Relaxed point defects in ZnTiC2V2 (P-6m2)

Each is one defect in a periodic cell, named by the atoms that it adds and removes. Nearby atoms may have rearranged, and its site needn't be the most stable one. Unless it was free, the lattice is the bulk crystal's, which may come from another functional.

One interstitial He atom (C28HeTi14V28Zn14), relaxed in r2SCAN with the lattice free:
85
Lattice="5.9795 5.1784 0 1.4949 -7.7676 0 0 0 -17.8054" pbc="T T T"
He 1.496 -6.045 -17.585
Ti 1.496 -6.045 -15.601
Ti 5.967 -3.461 -15.541
Ti 3.006 -3.449 -15.518
Ti 1.494 -0.883 -15.518
Ti 4.472 -0.857 -15.518
Ti 3.002 1.713 -15.541
Ti 5.983 1.737 -15.541
C 1.497 -4.334 -14.454
C 5.993 -1.722 -14.454
C 1.482 0.866 -14.454
C 4.489 -4.327 -14.425
C 2.991 -1.73 -14.421
C 4.491 0.866 -14.425
C 5.972 3.449 -14.425
V 2.984 -5.191 -13.242
V 1.494 -2.598 -13.225
V 4.491 -2.592 -13.225
V 7.471 -2.583 -13.242
V 2.987 0 -13.225
V 5.991 -0.005 -13.242
V 4.486 2.585 -13.23
C 1.496 -6.045 -12.001
C 2.992 -3.457 -11.997
C 5.981 -3.453 -11.995
C 1.494 -0.867 -11.997
C 4.486 -0.865 -11.997
C 2.988 1.722 -11.995
C 5.982 1.721 -11.995
V 1.496 -4.322 -11.038
V 4.485 -4.32 -11.038
V 2.991 -1.73 -11.037
V 5.983 -1.728 -11.038
V 1.493 0.86 -11.038
V 4.487 0.859 -11.038
V 5.98 3.45 -11.038
Zn 2.989 -5.182 -8.906
Zn 1.492 -2.598 -8.906
Zn 4.491 -2.594 -8.906
Zn 0.002 -0.002 -8.906
Zn 2.988 0.002 -8.906
Zn 5.982 -0.006 -8.906
Zn 4.486 2.585 -8.906
V 1.496 -4.322 -6.773
V 4.485 -4.32 -6.773
V 2.991 -1.73 -6.774
V 5.983 -1.728 -6.773
V 1.493 0.86 -6.773
V 4.487 0.86 -6.773
V 5.98 3.449 -6.773
C 1.496 -6.045 -5.812
C 2.992 -3.457 -5.815
C 5.981 -3.454 -5.816
C 1.494 -0.867 -5.815
C 4.486 -0.865 -5.815
C 2.989 1.722 -5.816
C 5.982 1.721 -5.816
V 2.986 -5.19 -4.571
V 1.494 -2.598 -4.586
V 4.491 -2.592 -4.586
V 7.471 -2.585 -4.571
V 2.988 0 -4.586
V 5.989 -0.004 -4.571
V 4.486 2.585 -4.58
C 1.496 -4.333 -3.36
C 4.489 -4.326 -3.386
C 2.991 -1.73 -3.39
C 5.993 -1.723 -3.36
C 1.483 0.866 -3.36
C 4.49 0.866 -3.386
C 5.973 3.449 -3.386
Ti 3.004 -3.45 -2.293
Ti 5.969 -3.46 -2.269
Ti 1.494 -0.881 -2.293
Ti 4.474 -0.858 -2.293
Ti 3 1.714 -2.269
Ti 5.983 1.734 -2.269
Ti 1.496 -6.045 -2.221
Zn 3.478 -4.81 -0.01
Zn 1.622 -2.769 -0.002
Zn 4.575 -2.396 -0.002
Zn 2.775 -0.025 -0.002
Zn 5.415 0.232 -0.01
Zn 4.486 2.585 -0.002
Zn 6.059 4.567 -0.01
